Relaxed crystal structures

Tl2O2(CO3) (Fmm2), relaxed in r2SCAN+rVV10:
{"group": "Fmm2", "cell": {"a": 5.72, "b": 12.721, "c": 5.376}, "sites": [["Tl", "8c", 0, 0.1668, 0.5], ["O", "8b", 0.25, 0.25, 0.2455], ["C", "4a", 0, 0, 0.0805], ["O", "4a", 0, 0, 0.336], ["O", "8c", 0, 0.0881, 0.9752]]}

NaTl2O2F3 (R-3m), relaxed in r2SCAN+rVV10:
{"group": "R-3m", "cell": {"a": 3.703, "c": 32.411}, "sites": [["Na", "3b", 0, 0, 0.5], ["Tl", "6c", 0, 0, 0.068], ["O", "6c", 0, 0, 0.4034], ["F", "3a", 0, 0, 0], ["F", "6c", 0, 0, 0.1355]]}

LiTl2O2F3 (R-3m), relaxed in r2SCAN+rVV10:
{"group": "R-3m", "cell": {"a": 3.679, "c": 31.516}, "sites": [["Li", "3b", 0, 0, 0.5], ["Tl", "6c", 0, 0, 0.07], ["O", "6c", 0, 0, 0.4058], ["F", "3a", 0, 0, 0], ["F", "6c", 0, 0, 0.1394]]}

NaTl2O2F3 (R-3m), relaxed in r2SCAN+rVV10:
{"group": "R-3m", "cell": {"a": 3.699, "c": 28.548}, "sites": [["Na", "3b", 0, 0, 0.5], ["Tl", "6c", 0, 0, 0.2789], ["O", "6c", 0, 0, 0.3907], ["F", "3a", 0, 0, 0], ["F", "6c", 0, 0, 0.2023]]}

KTl2O2F3 (R-3m), relaxed in r2SCAN+rVV10:
{"group": "R-3m", "cell": {"a": 3.737, "c": 34.776}, "sites": [["K", "3b", 0, 0, 0.5], ["Tl", "6c", 0, 0, 0.0633], ["O", "6c", 0, 0, 0.3981], ["F", "3a", 0, 0, 0], ["F", "6c", 0, 0, 0.1263]]}

CsTl2O2F3 (R-3m), relaxed in r2SCAN+rVV10:
{"group": "R-3m", "cell": {"a": 3.762, "c": 37.447}, "sites": [["Cs", "3b", 0, 0, 0.5], ["Tl", "6c", 0, 0, 0.0587], ["O", "6c", 0, 0, 0.3933], ["F", "3a", 0, 0, 0], ["F", "6c", 0, 0, 0.1173]]}

Tl2BO4F (P-3m1), relaxed in r2SCAN+rVV10:
{"group": "P-3m1", "cell": {"a": 3.698, "c": 11.404}, "sites": [["F", "1a", 0, 0, 0], ["Tl", "2c", 0, 0, 0.1935], ["O", "2d", "1/3", "2/3", 0.1927], ["O", "2c", 0, 0, 0.3903], ["B", "1b", 0, 0, 0.5]]}

LiTl2O2F3 (P-3m1), relaxed in r2SCAN:
{"group": "P-3m1", "cell": {"a": 3.723, "c": 12.206}, "sites": [["F", "1a", 0, 0, 0], ["Tl", "2c", 0, 0, 0.1812], ["O", "2d", "1/3", "2/3", 0.1825], ["F", "2c", 0, 0, 0.3622], ["Li", "1b", 0, 0, 0.5]]}

LiTl2O2F3 (P-3m1), relaxed in r2SCAN+rVV10:
{"group": "P-3m1", "cell": {"a": 3.709, "c": 12.181}, "sites": [["F", "1a", 0, 0, 0], ["Tl", "2c", 0, 0, 0.181], ["O", "2d", "1/3", "2/3", 0.1822], ["F", "2c", 0, 0, 0.3621], ["Li", "1b", 0, 0, 0.5]]}
